Relaxed structures from a DFT study of the reaction 2 As (top layer) → As2(g) + a dimer vacancy (desorption of a group V dimer) at the two atoms of one dimer (bare As and bare As) on clean GaAs(001)-β2(2×4), strained by +3.0% in its plane

They can include metastable forms and reference structures, such as a clean host or a free molecule. Learned potentials proposed many of the starting structures, and made any amorphous part.

A slab (As56Ga44H24), relaxed in r2SCAN+rVV10 with the first 56 atoms held:
124
Lattice="16.4533 0 0 0 16.4533 0 0 0 22.5" pbc="T T F"
H 0.872 0 6
H 3.242 0 6
H 7.355 0 6
H 9.098 0 6
H 11.468 0 6
H 15.582 0 6
H 3.242 4.113 6
H 4.985 4.113 6
H 7.355 4.113 6
H 11.468 4.113 6
H 13.212 4.113 6
H 15.582 4.113 6
H 0.872 8.227 6
H 3.242 8.227 6
H 7.355 8.227 6
H 9.098 8.227 6
H 11.468 8.227 6
H 15.582 8.227 6
H 3.242 12.34 6
H 4.985 12.34 6
H 7.355 12.34 6
H 11.468 12.34 6
H 13.212 12.34 6
H 15.582 12.34 6
As 2.057 0 6.968
As 6.17 0 6.968
As 10.283 0 6.968
As 14.397 0 6.968
As 2.057 4.113 6.968
As 6.17 4.113 6.968
As 10.283 4.113 6.968
As 14.397 4.113 6.968
As 2.057 8.227 6.968
As 6.17 8.227 6.968
As 10.283 8.227 6.968
As 14.397 8.227 6.968
As 2.057 12.34 6.968
As 6.17 12.34 6.968
As 10.283 12.34 6.968
As 14.397 12.34 6.968
Ga 2.057 2.057 8.35
Ga 6.17 2.057 8.35
Ga 10.283 2.057 8.35
Ga 14.397 2.057 8.35
Ga 2.057 6.17 8.35
Ga 6.17 6.17 8.35
Ga 10.283 6.17 8.35
Ga 14.397 6.17 8.35
Ga 2.057 10.283 8.35
Ga 6.17 10.283 8.35
Ga 10.283 10.283 8.35
Ga 14.397 10.283 8.35
Ga 2.057 14.397 8.35
Ga 6.17 14.397 8.35
Ga 10.283 14.397 8.35
Ga 14.397 14.397 8.35
As 12.328 2.028 9.665
As 0.055 2.132 9.662
As 4.136 2.069 9.706
As 8.247 2.134 9.703
As 8.246 6.09 9.708
As 4.136 6.156 9.71
As 4.137 10.296 9.706
As 12.327 10.252 9.664
As 0.056 10.356 9.661
As 8.247 10.36 9.703
As 8.246 14.316 9.708
As 4.136 14.381 9.711
As 16.433 6.135 9.815
As 12.414 6.172 9.826
As 12.415 14.4 9.826
As 16.433 14.361 9.816
Ga 8.296 -0.001 10.93
Ga 8.292 8.226 10.932
Ga 4.197 0 11.001
Ga 16.264 0.116 11.042
Ga 4.195 8.228 11.003
Ga 16.265 8.342 11.046
Ga 12.69 0.089 11.105
Ga 12.687 8.314 11.107
Ga 12.56 3.996 11.162
Ga 16.401 4.028 11.224
Ga 4.227 4.11 11.162
Ga 8.278 4.11 11.215
Ga 12.561 12.222 11.159
Ga 4.228 12.336 11.164
Ga 8.279 12.335 11.215
Ga 16.4 12.252 11.224
As 2.018 0.013 12.279
As 10.442 0.006 12.255
As 2.018 8.243 12.28
As 6.26 8.221 12.259
As 10.44 8.231 12.257
As 6.263 16.45 12.255
As 14.495 0.787 12.648
As 2.175 4.104 12.609
As 10.349 4.095 12.621
As 14.493 9.012 12.649
As 2.174 12.33 12.607
As 10.35 12.322 12.621
As 14.461 3.34 12.652
As 6.242 4.105 12.682
As 14.46 11.565 12.651
As 6.243 12.332 12.681
Ga 2.791 1.895 13.612
Ga 9.708 1.888 13.613
Ga 2.776 6.333 13.589
Ga 9.721 6.319 13.592
Ga 2.793 10.124 13.614
Ga 9.71 10.118 13.612
Ga 9.72 14.548 13.588
Ga 2.773 14.558 13.59
Ga 6.255 1.819 13.882
Ga 6.255 6.389 13.875
Ga 6.258 10.045 13.883
Ga 6.253 14.619 13.872
As 4.286 6.961 15.341
As 4.285 15.184 15.341
As 4.294 1.246 15.359
As 8.216 1.244 15.372
As 8.221 6.953 15.354
As 4.295 9.475 15.362
As 8.217 9.473 15.371
As 8.222 15.179 15.353

A slab (As54Ga44H24), relaxed in r2SCAN+rVV10 with the first 56 atoms held:
122
Lattice="16.4533 0 0 0 16.4533 0 0 0 22.5" pbc="T T F"
H 0.872 0 6
H 3.242 0 6
H 7.355 0 6
H 9.098 0 6
H 11.468 0 6
H 15.582 0 6
H 3.242 4.113 6
H 4.985 4.113 6
H 7.355 4.113 6
H 11.468 4.113 6
H 13.212 4.113 6
H 15.582 4.113 6
H 0.872 8.227 6
H 3.242 8.227 6
H 7.355 8.227 6
H 9.098 8.227 6
H 11.468 8.227 6
H 15.582 8.227 6
H 3.242 12.34 6
H 4.985 12.34 6
H 7.355 12.34 6
H 11.468 12.34 6
H 13.212 12.34 6
H 15.582 12.34 6
As 2.057 0 6.968
As 6.17 0 6.968
As 10.283 0 6.968
As 14.397 0 6.968
As 2.057 4.113 6.968
As 6.17 4.113 6.968
As 10.283 4.113 6.968
As 14.397 4.113 6.968
As 2.057 8.227 6.968
As 6.17 8.227 6.968
As 10.283 8.227 6.968
As 14.397 8.227 6.968
As 2.057 12.34 6.968
As 6.17 12.34 6.968
As 10.283 12.34 6.968
As 14.397 12.34 6.968
Ga 2.057 2.057 8.35
Ga 6.17 2.057 8.35
Ga 10.283 2.057 8.35
Ga 14.397 2.057 8.35
Ga 2.057 6.17 8.35
Ga 6.17 6.17 8.35
Ga 10.283 6.17 8.35
Ga 14.397 6.17 8.35
Ga 2.057 10.283 8.35
Ga 6.17 10.283 8.35
Ga 10.283 10.283 8.35
Ga 14.397 10.283 8.35
Ga 2.057 14.397 8.35
Ga 6.17 14.397 8.35
Ga 10.283 14.397 8.35
Ga 14.397 14.397 8.35
As 12.328 2.034 9.664
As 0.058 2.136 9.67
As 4.125 2.055 9.687
As 8.249 2.113 9.674
As 8.256 6.077 9.695
As 4.136 6.163 9.717
As 12.309 10.226 9.699
As 0.061 10.339 9.683
As 4.135 10.289 9.712
As 8.256 10.376 9.689
As 8.249 14.34 9.678
As 4.126 14.398 9.691
As 16.441 6.144 9.836
As 12.411 14.393 9.823
As 16.438 14.352 9.824
As 12.392 6.193 9.862
Ga 8.303 0.001 10.924
Ga 8.365 8.229 10.893
Ga 4.182 0.001 10.999
Ga 16.264 0.114 11.046
Ga 4.207 8.227 11.034
Ga 12.689 0.086 11.09
Ga 4.2 4.088 11.123
Ga 16.255 8.34 11.101
Ga 4.198 12.36 11.121
Ga 12.526 4.003 11.176
Ga 16.39 4.036 11.24
Ga 8.311 4.058 11.169
Ga 12.563 8.319 11.244
Ga 12.526 12.217 11.174
Ga 16.39 12.238 11.241
Ga 8.308 12.388 11.166
As 6.257 -0.001 12.232
As 10.446 0.007 12.24
As 6.342 8.229 12.197
As 2.017 0.015 12.286
As 2.074 8.242 12.4
As 10.268 8.237 12.544
As 14.486 0.781 12.643
As 6.233 4.024 12.568
As 2.206 4.125 12.643
As 2.205 12.31 12.641
As 6.23 12.419 12.565
As 14.445 3.331 12.654
As 10.323 4.099 12.654
As 14.47 9.025 12.697
As 14.441 11.573 12.667
As 10.321 12.322 12.651
Ga 9.11 6.197 13.497
Ga 9.097 10.253 13.512
Ga 9.705 14.549 13.541
Ga 2.808 1.9 13.611
Ga 9.692 1.892 13.565
Ga 3.006 6.325 13.606
Ga 3.02 10.132 13.628
Ga 2.791 14.555 13.585
Ga 6.51 6.278 13.686
Ga 6.513 10.17 13.7
Ga 6.255 1.806 13.862
Ga 6.253 14.635 13.851
As 8.219 1.241 15.335
As 4.682 6.958 15.28
As 4.691 9.482 15.296
As 4.294 15.187 15.337
As 8.224 15.181 15.317
As 4.303 1.245 15.356
